Relaxed structures from a DFT study of an ordered monolayer of the aminosilane C8H21NSi (O-H* + R-SiMe2(NMe2) → O-SiMe2R* + HNMe2, R = butyl) on α-quartz SiO2(0001) with 9.7 geminal silanols per nm²

They can include metastable forms, forms that only their symmetry keeps from distorting, and reference structures, such as a clean host or a free molecule. Many lattices were held, and may come from another functional. Learned potentials proposed many of the starting structures, and made any amorphous part.

A slab (12 C, 40 H, 36 O and 17 Si atoms), relaxed in rev-vdW-DF2 with the first 24 atoms held:
105
Lattice="-8.2789 -1.5933 0 5.5193 -6.3731 0 0 0 36" pbc="T T F"
H -2.756 -7.263 1.009
O -2.461 -6.338 1
H 0.924 -4.077 1.009
O 1.218 -3.152 1
H -3.676 -2.483 1.009
O -3.381 -1.558 1
H -0.725 -6.367 1.192
H -5.324 -4.774 1.192
H -1.645 -1.588 1.192
O 0.182 -6.099 1.441
O -4.417 -4.506 1.441
O -0.738 -1.32 1.441
Si 1.347 -6.998 2.098
Si -3.253 -5.405 2.098
Si 0.427 -2.218 2.098
O 2.318 -5.86 2.697
O -2.282 -4.266 2.697
O -6.881 -2.673 2.697
O -3.629 -6.429 3.291
O 0.051 -3.242 3.291
O -4.549 -1.649 3.291
Si 3.385 -5.634 3.89
Si -1.215 -4.04 3.89
Si -5.814 -2.447 3.89
O -0.741 -5.476 4.487
O -5.328 -3.861 4.531
O -1.592 -0.677 4.473
O 2.685 -4.795 5.11
O -1.882 -3.221 5.123
O -6.553 -1.632 5.093
Si -1.092 -6.504 5.701
Si -1.931 -1.703 5.69
Si 2.647 -3.298 5.762
O -3.45 -1.458 6.21
O -2.551 -6.253 6.362
O 1.195 -3.03 6.457
O 0.001 -6.314 6.889
O -4.514 -4.673 6.932
O -0.871 -1.477 6.907
Si 1.37 -6.992 7.411
Si -3.228 -5.417 7.593
Si 0.438 -2.145 7.61
O 2.362 -5.813 7.914
O -2.166 -4.366 8.228
O -6.852 -2.588 8.217
O -4.418 -1.619 8.667
O -3.65 -6.414 8.815
O -0.004 -3.064 8.882
Si 3.304 -5.66 9.236
Si -5.643 -2.473 9.322
Si -1.148 -4.069 9.465
O -5.027 -3.879 9.808
O -1.666 -0.704 9.817
O -0.242 -5.327 10.007
H -5.506 -4.718 10.034
H -2.254 -1.461 10.013
H -0.534 -6.256 10.216
H 1.452 -4.965 10.294
O 2.435 -4.791 10.347
O -6.115 -1.541 10.602
O -1.979 -3.399 10.705
H 0.145 -2.177 11.334
H 4.635 -5.917 11.534
H -2.526 -6.138 11.587
H 1.713 -2.739 11.98
C -2.809 -7.072 12.09
H -4.147 -5.07 12.133
C 0.897 -2.021 12.122
Si -6.865 -1.832 12.091
H -3.11 -1.006 12.333
Si -2.309 -3.39 12.361
H -4.746 -3.475 12.452
H -0.059 -4.474 12.736
C -3.967 -4.183 12.754
C -2.399 -1.604 12.927
H -1.43 -1.097 12.895
H -3.162 -6.83 13.101
H 0.432 -2.238 13.092
C -0.979 -4.32 13.318
H 0.14 -6.706 13.372
C -5.767 -1.353 13.541
H -1.357 -5.301 13.628
H -4.881 -1.993 13.6
H 2.825 -4.614 13.923
H -2.748 -1.583 13.975
C -4.11 -4.542 14.245
H -0.71 -3.774 14.238
H 2.012 -3.118 14.385
H -3.241 -5.141 14.575
C 2.901 -3.736 14.594
H -1.916 -7.209 14.873
H -4.077 -3.627 14.87
C -6.493 -1.417 14.896
H -6.793 -2.462 15.112
H 0.166 -6.222 15.832
C -0.114 -7.269 16.051
C 2.881 -4.188 16.053
H -4.685 -1.465 16.083
H 3.739 -4.846 16.276
H 1.962 -4.744 16.296
H -5.337 -4.917 16.737
C -0.817 -7.351 17.404
H -1.76 -6.78 17.394
H -6.582 -2.022 17.661
H -0.189 -6.946 18.213

A slab (12 C, 40 H, 36 O and 17 Si atoms), relaxed in rev-vdW-DF2 with the first 24 atoms held:
105
Lattice="-8.2789 -1.5933 0 5.5193 -6.3731 0 0 0 36" pbc="T T F"
H -2.756 -7.263 1.009
O -2.461 -6.338 1
H 0.924 -4.077 1.009
O 1.218 -3.152 1
H -3.676 -2.483 1.009
O -3.381 -1.558 1
H -0.725 -6.367 1.192
H -5.324 -4.774 1.192
H -1.645 -1.588 1.192
O 0.182 -6.099 1.441
O -4.417 -4.506 1.441
O -0.738 -1.32 1.441
Si 1.347 -6.998 2.098
Si -3.253 -5.405 2.098
Si 0.427 -2.218 2.098
O 2.318 -5.86 2.697
O -2.282 -4.266 2.697
O -6.881 -2.673 2.697
O -3.629 -6.429 3.291
O 0.051 -3.242 3.291
O -4.549 -1.649 3.291
Si 3.385 -5.634 3.89
Si -1.215 -4.04 3.89
Si -5.814 -2.447 3.89
O -0.747 -5.469 4.51
O -5.328 -3.879 4.492
O -1.587 -0.668 4.484
O 2.654 -4.816 5.1
O -1.89 -3.187 5.11
O -6.512 -1.643 5.115
Si -1.069 -6.514 5.719
Si 2.613 -3.312 5.714
Si -1.905 -1.679 5.722
O -2.566 -6.341 6.331
O -3.376 -1.36 6.333
O 1.164 -3.036 6.39
O 0.021 -6.306 6.909
O -4.565 -4.714 6.894
O -0.81 -1.447 6.911
Si 1.383 -6.928 7.528
Si -3.256 -5.443 7.505
Si 0.466 -2.186 7.599
O -2.206 -4.301 7.97
O 2.294 -5.735 8.162
O -6.766 -2.722 8.273
O -4.419 -1.615 8.735
O -3.643 -6.348 8.812
O 0.013 -3.157 8.819
Si -1.22 -4.118 9.258
Si 3.391 -5.659 9.373
Si -5.611 -2.488 9.4
O -0.491 -5.472 9.745
O -1.497 -0.717 9.789
O -4.857 -3.832 9.972
H -1.991 -1.544 10.009
H -0.89 -6.29 10.111
H -5.285 -4.686 10.222
H -3.09 -3.564 10.361
O -2.122 -3.347 10.419
O 2.765 -4.883 10.694
O -6.176 -1.619 10.671
H -0.213 -1.958 11.193
H -3.195 -6.695 11.596
H 1.335 -2.686 11.639
C 0.563 -1.973 11.962
H 0.143 -6.119 12.094
H 0.03 -4.361 12.163
Si -6.903 -1.915 12.164
Si 2.393 -5.232 12.321
H -1.583 -0.821 12.323
C -2.495 -6.823 12.432
H -3.263 -1.309 12.401
H -1.921 -5.891 12.531
C 0.552 -5.228 12.576
C -2.534 -0.582 12.811
H -4.404 -4.858 12.885
H 0.132 -2.355 12.895
H -3.069 -6.953 13.357
C 3.119 -3.872 13.403
H -4.973 -2.816 13.439
C -5.73 -2.039 13.63
H 0.338 -5.279 13.659
H 2.312 -3.21 13.746
H -5.179 -1.101 13.78
H -1.301 -2.647 14.156
H 3.593 -4.294 14.304
C -2.396 -0.788 14.331
H -3.019 -2.857 14.457
H 3.961 -6.545 14.711
C -2.146 -2.244 14.741
H 1.167 -1.686 14.803
H 2.226 -6.793 14.867
C -6.498 -2.366 14.927
H -7.217 -1.553 15.151
H -4.852 -3.356 15.911
C -5.58 -2.556 16.137
C -1.856 -2.398 16.233
H -4.988 -1.634 16.282
H -1.672 -3.45 16.504
H -0.966 -1.817 16.521
H -2.698 -2.038 16.845
H 1.392 -2.251 17.318
C -6.335 -2.895 17.421
H -7.067 -2.11 17.672
H -5.65 -2.998 18.277

A slab (12 C, 40 H, 36 O and 17 Si atoms), relaxed in rev-vdW-DF2 with the first 24 atoms held:
105
Lattice="-8.2789 -1.5933 0 5.5193 -6.3731 0 0 0 36" pbc="T T F"
H -2.756 -7.263 1.009
O -2.461 -6.338 1
H 0.924 -4.077 1.009
O 1.218 -3.152 1
H -3.676 -2.483 1.009
O -3.381 -1.558 1
H -0.725 -6.367 1.192
H -5.324 -4.774 1.192
H -1.645 -1.588 1.192
O 0.182 -6.099 1.441
O -4.417 -4.506 1.441
O -0.738 -1.32 1.441
Si 1.347 -6.998 2.098
Si -3.253 -5.405 2.098
Si 0.427 -2.218 2.098
O 2.318 -5.86 2.697
O -2.282 -4.266 2.697
O -6.881 -2.673 2.697
O -3.629 -6.429 3.291
O 0.051 -3.242 3.291
O -4.549 -1.649 3.291
Si 3.385 -5.634 3.89
Si -1.215 -4.04 3.89
Si -5.814 -2.447 3.89
O -0.743 -5.467 4.511
O -5.331 -3.88 4.491
O -1.591 -0.669 4.484
O 2.654 -4.819 5.099
O -1.896 -3.186 5.107
O -6.507 -1.64 5.117
Si -1.063 -6.511 5.722
Si 2.608 -3.314 5.711
Si -1.909 -1.679 5.722
O -2.562 -6.333 6.331
O -3.375 -1.357 6.342
O 1.154 -3.047 6.38
O 0.027 -6.298 6.912
O -4.572 -4.715 6.893
O -0.811 -1.45 6.909
Si 1.386 -6.924 7.538
Si -3.256 -5.434 7.501
Si 0.465 -2.191 7.59
O -2.213 -4.281 7.96
O 2.302 -5.737 8.179
O -6.753 -2.731 8.242
O -4.426 -1.607 8.745
O -3.635 -6.335 8.812
O 0.015 -3.154 8.818
Si -1.229 -4.105 9.252
Si 3.409 -5.652 9.383
Si -5.625 -2.484 9.392
O -0.521 -5.467 9.742
O -1.467 -0.704 9.799
O -4.865 -3.815 9.989
H -1.956 -1.537 10.013
H -0.936 -6.289 10.081
H -5.282 -4.675 10.238
H -3.095 -3.532 10.354
O -2.126 -3.319 10.406
O -6.242 -1.616 10.636
O 2.792 -4.874 10.709
H -0.238 -1.998 11.277
H -3.161 -6.648 11.628
H 1.343 -2.683 11.679
H 0.151 -6.115 12.024
C 0.567 -1.979 12.016
H 0.057 -4.362 12.164
Si -6.9 -1.913 12.16
Si 2.406 -5.248 12.328
H -3.179 -1.332 12.313
H -1.519 -0.79 12.349
C -2.485 -6.824 12.477
H -1.905 -5.905 12.64
C 0.561 -5.252 12.551
C -2.502 -0.599 12.791
H -4.368 -4.922 12.999
H 0.18 -2.351 12.974
H -4.945 -2.902 13.21
H -3.087 -6.999 13.377
C 3.106 -3.917 13.461
C -5.606 -2.074 13.509
H 0.326 -5.343 13.627
H -4.97 -1.184 13.561
H 2.304 -3.235 13.772
H -3.028 -2.94 14.185
H -1.289 -2.694 14.268
C -2.445 -0.86 14.308
H 3.513 -4.371 14.379
C -2.248 -2.335 14.68
H 2.156 -6.868 14.809
H 3.899 -6.644 14.756
C -6.198 -2.335 14.914
H 1.153 -1.345 14.857
H -1.639 -6.768 15.114
H -5.491 -2.949 15.505
C -0.972 -7.425 15.699
H -0.028 -6.859 15.823
C -2.285 -2.579 16.188
H -2.148 -3.645 16.428
H -3.25 -2.259 16.617
H -1.491 -2.015 16.705
H 0.212 -0.267 16.971
C -1.588 -7.698 17.069
H -1.78 -6.766 17.623
H -6.441 -1.95 17.686

A slab (12 C, 44 H, 48 O and 22 Si atoms), relaxed in rev-vdW-DF2 with the first 32 atoms held:
126
Lattice="1.8398 -9.5597 0 8.2789 1.5933 0 0 0 36" pbc="T T F"
H 1.844 -8.857 1.009
O 2.138 -7.931 1
H 5.523 -5.67 1.009
O 5.818 -4.745 1
H 0.924 -4.077 1.009
O 1.219 -3.152 1
H 4.603 -0.89 1.009
O 4.898 0.035 1
H 3.874 -7.961 1.192
H 7.554 -4.774 1.192
H 2.955 -3.181 1.192
H 6.634 0.006 1.192
O 4.781 -7.693 1.441
O 8.461 -4.506 1.441
O 3.861 -2.913 1.441
O 7.541 0.274 1.441
Si 5.946 -8.591 2.098
Si 1.347 -6.998 2.098
Si 5.026 -3.811 2.098
Si 0.427 -2.218 2.098
O 6.917 -7.453 2.697
O 2.318 -5.86 2.697
O 5.997 -2.673 2.697
O 1.398 -1.08 2.697
O 9.25 -6.429 3.291
O 4.65 -4.835 3.291
O 8.33 -1.649 3.291
O 3.73 -0.056 3.291
Si 7.984 -7.227 3.89
Si 3.385 -5.634 3.89
Si 7.064 -2.447 3.89
Si 2.465 -0.854 3.89
O 3.858 -7.063 4.504
O 7.555 -3.87 4.504
O 2.964 -2.285 4.469
O 6.639 0.908 4.495
O 7.274 -6.396 5.104
O 2.707 -4.793 5.122
O 6.378 -1.628 5.116
O 1.767 -0.049 5.113
Si 3.54 -8.106 5.716
Si 7.249 -4.896 5.735
Si 2.668 -3.279 5.722
Si 6.317 -0.122 5.715
O 2.048 -7.927 6.334
O 4.819 0.084 6.315
O 5.801 -4.626 6.428
O 1.214 -3.003 6.402
O 4.637 -7.89 6.901
O 8.376 -4.693 6.894
O 3.796 -3.002 6.868
O 7.406 0.112 6.904
Si 5.967 -8.599 7.501
Si 1.389 -7.035 7.529
Si 5.091 -3.688 7.562
Si 0.472 -2.115 7.556
O 7.021 -7.471 8.002
O 2.508 -5.967 8.024
O 1.437 -0.937 8.129
O 6.134 -2.587 8.153
O 9.259 -6.353 8.821
O 4.611 -4.559 8.85
O 8.387 -1.451 8.842
O 3.766 0.05 8.802
Si 7.959 -7.208 9.312
Si 3.411 -5.548 9.314
Si 7.206 -2.431 9.38
Si 2.461 -0.746 9.394
O 8.011 -3.794 9.803
O 4.258 -6.76 10.013
H 3.905 -7.686 10.12
H 7.563 -4.651 10.065
H 2.592 -2.996 10.125
O 3.015 -2.104 10.068
O 6.71 1.033 10.052
H 1.441 -5.004 10.238
H 6.237 0.195 10.231
H 6.096 -6.391 10.288
O 7.077 -6.238 10.333
O 2.4 -4.756 10.352
O 1.769 0.244 10.511
O 6.49 -1.782 10.701
H 5.204 -4.416 11.719
H 1.894 -7.22 11.814
H 4.089 -3.086 12.02
H 9.236 -7.115 12.121
Si 3.401 -9.166 12.191
Si 6.384 -2.327 12.306
H 5.835 -8.647 12.373
C 1.852 -8.141 12.419
C 4.997 -3.577 12.411
H 2.108 -1.982 12.371
H 8.107 -4.135 12.52
H 8.882 -2.532 12.514
H 4.857 -7.179 12.553
H 0.403 -1.697 12.717
C 4.912 -8.245 12.82
C 8.003 -3.095 12.866
C 1.421 -1.327 12.936
H 6.359 0.112 12.915
H 3.415 -5.693 13.131
C 5.985 -0.825 13.359
H 1.732 -7.837 13.471
H 4.898 -0.722 13.499
H 2.591 -4.228 13.628
C 4.731 -4.126 13.823
H 5.01 -8.314 13.916
C 3.416 -4.906 13.903
H 8.037 -3.105 13.97
H 5.568 -4.778 14.139
C 1.718 -1.453 14.44
H 6.438 -0.924 14.359
H 4.695 -3.299 14.56
H 2.782 -1.21 14.628
H 1.598 -2.509 14.748
H 2.849 -9.075 15.12
H 8.059 0.811 15.132
H 2.187 -6.051 15.302
C 3.15 -5.515 15.277
C 0.846 -0.585 15.349
H 3.941 -6.23 15.558
H 3.117 -4.736 16.058
C 1.131 -0.83 16.83
H 0.952 -1.884 17.098
H 2.181 -0.601 17.073
H 0.495 -0.207 17.477

A slab (12 C, 44 H, 48 O and 22 Si atoms), relaxed in rev-vdW-DF2 with the first 32 atoms held:
126
Lattice="-1.8398 9.5597 0 -9.1988 3.1866 0 0 0 36" pbc="T T F"
H -4.596 2.296 1.009
O -4.301 3.221 1
H -9.195 3.89 1.009
O -8.9 4.815 1
H -5.516 7.076 1.009
O -5.221 8.001 1
H -10.115 8.669 1.009
O -9.82 9.595 1
H -2.565 3.192 1.192
H -7.164 4.786 1.192
H -3.485 7.972 1.192
H -8.084 9.565 1.192
O -1.658 3.46 1.441
O -6.257 5.053 1.441
O -2.578 8.24 1.441
O -7.177 9.833 1.441
Si -0.493 2.562 2.098
Si -5.092 4.155 2.098
Si -1.413 7.341 2.098
Si -6.012 8.935 2.098
O -4.122 5.293 2.697
O -8.721 6.887 2.697
O -5.041 10.073 2.697
O -9.641 11.666 2.697
O -0.869 1.538 3.291
O -5.468 3.131 3.291
O -1.789 6.317 3.291
O -6.388 7.911 3.291
Si -2.135 0.739 3.89
Si -6.734 2.333 3.89
Si -3.054 5.519 3.89
Si -7.654 7.112 3.89
O -2.59 4.087 4.488
O -7.156 5.686 4.502
O -3.467 8.883 4.51
O -8.105 10.456 4.474
O -2.815 1.564 5.122
O -7.456 3.142 5.101
O -3.748 6.359 5.112
O -8.319 7.938 5.122
Si -2.877 3.071 5.727
Si -7.509 4.645 5.707
Si -3.751 7.859 5.746
Si -8.362 9.445 5.723
O -8.996 4.897 6.317
O -4.36 3.249 6.377
O -9.823 9.603 6.418
O -5.184 8.157 6.457
O -7.215 9.769 6.83
O -1.751 3.371 6.87
O -6.436 4.792 6.922
O -2.612 8.041 6.901
Si -5.098 4.119 7.54
Si -9.606 5.871 7.478
Si -5.915 9.123 7.552
Si -10.542 10.482 7.585
O -8.458 6.934 7.925
O -4.09 5.295 8.02
O -4.908 10.273 8.125
O -9.462 11.525 8.179
O -0.816 1.867 8.821
O -1.817 6.355 8.844
O -5.453 3.223 8.868
O -6.398 8.301 8.862
Si -3.202 5.627 9.344
Si -7.648 7.346 9.298
Si -2.022 0.914 9.366
Si -6.814 2.543 9.472
H -9.472 8.54 9.861
O -3.058 9.134 9.85
H -8.724 3.49 10.093
O -7.763 3.722 10.137
O -6.85 6.165 10.096
H -3.518 8.273 10.083
H -3.057 3.434 10.194
O -2.702 4.35 10.197
H -7.266 5.26 10.207
H -5.04 6.558 10.271
O -4.056 6.71 10.254
O -8.711 8.089 10.283
O -2.742 1.636 10.643
O -8.314 11.017 10.616
H -2.037 7.35 11.713
H -8.943 4.971 11.82
H -9.614 6.619 11.814
H -1.341 5.717 11.893
H -7.169 8.89 12.096
Si -8.794 10.698 12.209
Si -2.203 1.747 12.265
C -0.476 2.449 12.302
C -1.303 6.748 12.269
H -4.398 2.762 12.539
H -4.776 8.918 12.61
H -3.125 3.953 12.755
H -3.023 9.12 12.824
H -6.31 3.497 12.905
C -7.517 9.528 12.928
C -3.436 2.932 13.049
H -8.056 3.22 13.04
C -4.002 9.585 13.015
C -7.07 2.75 13.18
H -1.642 6.732 13.321
H -6.645 10.108 13.268
H -9.354 5.751 13.351
H -6.782 6.938 13.607
H -8.956 8.137 13.786
C -8.017 8.64 14.079
H -4.138 9.63 14.109
H -6.954 2.536 14.257
C -6.999 7.571 14.489
C -3.624 2.875 14.573
H -6.045 8.059 14.757
H -4.003 1.881 14.879
H -4.409 3.597 14.869
H -1.918 4.135 14.993
H -8.266 9.262 14.961
H -1.593 2.409 15.168
C -2.352 3.187 15.364
H -8.411 6.177 15.404
C -7.471 6.697 15.65
H -6.725 5.929 15.907
H -7.656 7.301 16.554
C -2.598 3.284 16.868
H -3.319 4.084 17.099
H -3.011 2.341 17.264
H -1.669 3.5 17.418

A slab (12 C, 44 H, 48 O and 22 Si atoms), relaxed in rev-vdW-DF2 with the first 32 atoms held:
126
Lattice="1.8398 -9.5597 0 8.2789 1.5933 0 0 0 36" pbc="T T F"
H 1.844 -8.857 1.009
O 2.138 -7.931 1
H 5.523 -5.67 1.009
O 5.818 -4.745 1
H 0.924 -4.077 1.009
O 1.219 -3.152 1
H 4.603 -0.89 1.009
O 4.898 0.035 1
H 3.874 -7.961 1.192
H 7.554 -4.774 1.192
H 2.955 -3.181 1.192
H 6.634 0.006 1.192
O 4.781 -7.693 1.441
O 8.461 -4.506 1.441
O 3.861 -2.913 1.441
O 7.541 0.274 1.441
Si 5.946 -8.591 2.098
Si 1.347 -6.998 2.098
Si 5.026 -3.811 2.098
Si 0.427 -2.218 2.098
O 6.917 -7.453 2.697
O 2.318 -5.86 2.697
O 5.997 -2.673 2.697
O 1.398 -1.08 2.697
O 9.25 -6.429 3.291
O 4.65 -4.835 3.291
O 8.33 -1.649 3.291
O 3.73 -0.056 3.291
Si 7.984 -7.227 3.89
Si 3.385 -5.634 3.89
Si 7.064 -2.447 3.89
Si 2.465 -0.854 3.89
O 3.857 -7.064 4.505
O 7.561 -3.87 4.5
O 2.962 -2.289 4.457
O 6.629 0.908 4.505
O 7.275 -6.394 5.102
O 2.711 -4.791 5.125
O 6.381 -1.63 5.119
O 1.764 -0.053 5.113
Si 3.536 -8.109 5.716
Si 7.254 -4.895 5.731
Si 2.673 -3.274 5.718
Si 6.317 -0.126 5.726
O 2.045 -7.925 6.332
O 4.82 0.062 6.335
O 5.802 -4.624 6.414
O 1.227 -2.995 6.409
O 3.81 -2.978 6.849
O 4.63 -7.906 6.903
O 8.377 -4.689 6.894
O 7.414 0.107 6.909
Si 5.957 -8.616 7.511
Si 1.387 -7.037 7.531
Si 5.101 -3.674 7.541
Si 0.478 -2.118 7.569
O 7.007 -7.477 7.993
O 2.507 -5.975 8.035
O 6.157 -2.59 8.138
O 1.437 -0.947 8.163
O 9.247 -6.363 8.811
O 4.598 -4.522 8.831
O 8.399 -1.466 8.847
O 3.75 0.049 8.826
Si 7.944 -7.213 9.302
Si 3.413 -5.521 9.31
Si 7.217 -2.447 9.379
Si 2.423 -0.695 9.447
O 8.021 -3.807 9.814
O 4.283 -6.707 10.02
O 6.696 1.023 10.035
H 3.942 -7.643 10.12
H 7.569 -4.664 10.072
H 1.447 -4.966 10.237
H 2.57 -2.926 10.222
H 6.204 0.2 10.231
H 6.073 -6.377 10.268
O 7.059 -6.243 10.318
O 2.405 -4.715 10.339
O 2.912 -1.999 10.265
O 3.565 -9.182 10.485
O 6.489 -1.808 10.693
H 4.622 -3.791 11.269
H 1.746 -7.02 11.616
H 8.996 -6.85 11.958
Si 3.151 -9.015 12.129
H 8.485 -0.035 12.139
C 1.64 -7.92 12.243
H 5.703 -4.785 12.259
C 5.12 -3.844 12.25
Si 6.31 -2.38 12.284
H 5.533 -8.427 12.415
H 8.241 -3.92 12.596
H 4.489 -7.058 12.766
H 8.789 -2.235 12.783
H 1.851 -1.796 12.798
C 0.956 -1.158 12.795
H 4.556 -0.756 12.877
C 4.609 -8.143 12.951
C 7.962 -2.93 12.988
H 6.163 0.004 13.001
H 3.297 -4.657 13.107
C 5.595 -0.919 13.201
H 1.526 -7.573 13.283
C 4.049 -3.882 13.35
H 3.494 -2.926 13.354
H 0.544 -1.124 13.817
H 7.869 -3.025 14.085
H 5.584 -1.081 14.291
C 4.785 -8.388 14.461
H 3.11 0.096 14.656
H 5.705 -7.877 14.807
H 5.067 -5.138 14.787
C 4.59 -4.14 14.757
H 3.357 -6.867 15.024
H 5.393 -3.416 14.993
H 2.711 -8.508 15.092
C 3.61 -7.903 15.313
H 2.667 -4.735 15.599
C 3.497 -4.043 15.821
H 3.072 -3.025 15.852
C 3.903 -7.963 16.81
H 3.875 -4.282 16.826
H 4.137 -8.992 17.127
H 4.77 -7.332 17.066
H 3.046 -7.614 17.407

A slab (12 C, 48 H, 60 O and 27 Si atoms), relaxed in rev-vdW-DF2 with the first 40 atoms held:
147
Lattice="6.4392 -11.153 0 8.2789 1.5933 0 0 0 36" pbc="T T F"
H 6.443 -10.45 1.009
O 6.738 -9.525 1
H 10.122 -7.263 1.009
O 10.417 -6.338 1
H 5.523 -5.67 1.009
O 5.818 -4.745 1
H 9.203 -2.483 1.009
O 9.497 -1.558 1
H 4.603 -0.89 1.009
O 4.898 0.035 1
H 8.474 -9.554 1.192
H 12.153 -6.367 1.192
H 7.554 -4.774 1.192
H 2.955 -3.181 1.192
H 6.634 0.006 1.192
O 9.381 -9.286 1.441
O 4.781 -7.693 1.441
O 8.461 -4.506 1.441
O 3.861 -2.913 1.441
O 7.541 0.274 1.441
Si 10.546 -10.185 2.098
Si 5.946 -8.591 2.098
Si 9.626 -5.405 2.098
Si 5.026 -3.812 2.098
Si 8.706 -0.625 2.098
O 11.517 -9.046 2.697
O 6.917 -7.453 2.697
O 10.597 -4.266 2.697
O 5.997 -2.673 2.697
O 1.398 -1.08 2.697
O 5.57 -9.615 3.291
O 9.25 -6.429 3.291
O 4.65 -4.835 3.291
O 8.33 -1.649 3.291
O 3.73 -0.056 3.291
Si 12.584 -8.82 3.89
Si 7.984 -7.227 3.89
Si 3.385 -5.634 3.89
Si 7.064 -2.447 3.89
Si 2.465 -0.854 3.89
O 8.509 -8.638 4.508
O 12.136 -5.476 4.489
O 7.544 -3.867 4.513
O 2.957 -2.288 4.467
O 6.615 0.9 4.491
O 11.888 -8.012 5.117
O 7.265 -6.399 5.099
O 10.995 -3.217 5.123
O 6.35 -1.614 5.11
O 1.802 -0.028 5.121
Si 8.193 -9.675 5.727
Si 11.827 -6.505 5.713
Si 7.229 -4.903 5.734
Si 2.665 -3.298 5.709
Si 6.312 -0.11 5.733
O 6.686 -9.455 6.297
O 9.461 -1.502 6.343
O 10.342 -6.318 6.35
O 5.772 -4.654 6.416
O 4.883 0.168 6.463
O 9.266 -9.45 6.939
O 4.661 -7.87 6.882
O 8.349 -4.696 6.899
O 3.781 -3.011 6.864
O 7.453 0.117 6.871
Si 6 -8.568 7.476
Si 9.663 -5.412 7.523
Si 8.774 -0.576 7.494
Si 10.578 -10.12 7.637
Si 5.074 -3.711 7.554
O 7.065 -7.459 7.994
O 10.749 -4.301 7.997
O 1.548 -1.045 7.992
O 6.151 -2.629 8.116
O 11.558 -8.976 8.268
O 5.636 -9.5 8.756
O 9.268 -6.288 8.843
O 8.39 -1.454 8.813
O 4.593 -4.563 8.854
O 3.717 0.101 8.907
Si 7.972 -7.164 9.326
Si 3.39 -5.561 9.301
Si 2.429 -0.797 9.35
Si 12.687 -8.74 9.424
Si 7.168 -2.375 9.371
O 4.254 -6.816 9.893
O 7.929 -3.687 9.985
O 6.981 1.063 9.987
O 8.545 -8.432 10.135
H 7.501 -4.584 10.125
O 3.036 -2.119 10.057
H 8.166 -9.347 10.208
H 6.069 -6.345 10.216
H 12.164 -6.1 10.163
H 2.581 -2.984 10.187
H 6.563 0.19 10.202
O 7.044 -6.169 10.286
H 9.721 -3.438 10.317
H 0.525 -0.142 10.341
O 10.691 -3.228 10.404
O 1.485 0.103 10.376
O 6.377 -1.552 10.55
O 12.104 -7.826 10.656
H 4.235 -3.736 11.712
H 5.874 -4.447 11.755
H 4.183 -0.265 11.851
Si 5.944 -1.975 12.145
H 9.514 -6.458 12.213
C 5.214 -3.694 12.207
Si 12.272 -7.757 12.352
H 5.512 -7.368 12.412
H 6.331 -10.19 12.509
H 10.094 -8.914 12.475
H 12.095 -5.239 12.533
H 7.039 1.191 12.643
C 4.69 -0.701 12.731
C 4.525 -7.62 12.829
H 8.223 -2.714 12.836
C 13.635 -8.911 12.919
H 8.053 -0.946 12.993
C 10.591 -8.14 13.087
C 7.534 -1.908 13.139
H 7.75 -7.871 13.194
C 9.683 -6.907 13.211
H 7.387 -5.357 13.201
H 3.06 -2.068 13.183
H 5.219 0.132 13.229
H 5.069 -3.985 13.262
H 2.14 0.244 13.395
C 3.638 -1.278 13.697
H 10.192 -6.131 13.812
H 4.616 -7.591 13.929
C 8.328 -7.201 13.856
H 13.711 -8.856 14.018
H 10.742 -8.583 14.09
C 7.548 -5.918 14.134
H 7.336 -2.023 14.218
C 2.669 -0.228 14.243
H 6.562 -6.117 14.58
H 4.141 -1.775 14.551
H 3.245 0.578 14.732
H 8.489 -7.758 14.799
H 8.106 -5.264 14.825
H 1.061 -1.607 14.77
C 1.664 -0.81 15.234
H 0.971 -0.04 15.608
H 2.178 -1.248 16.106
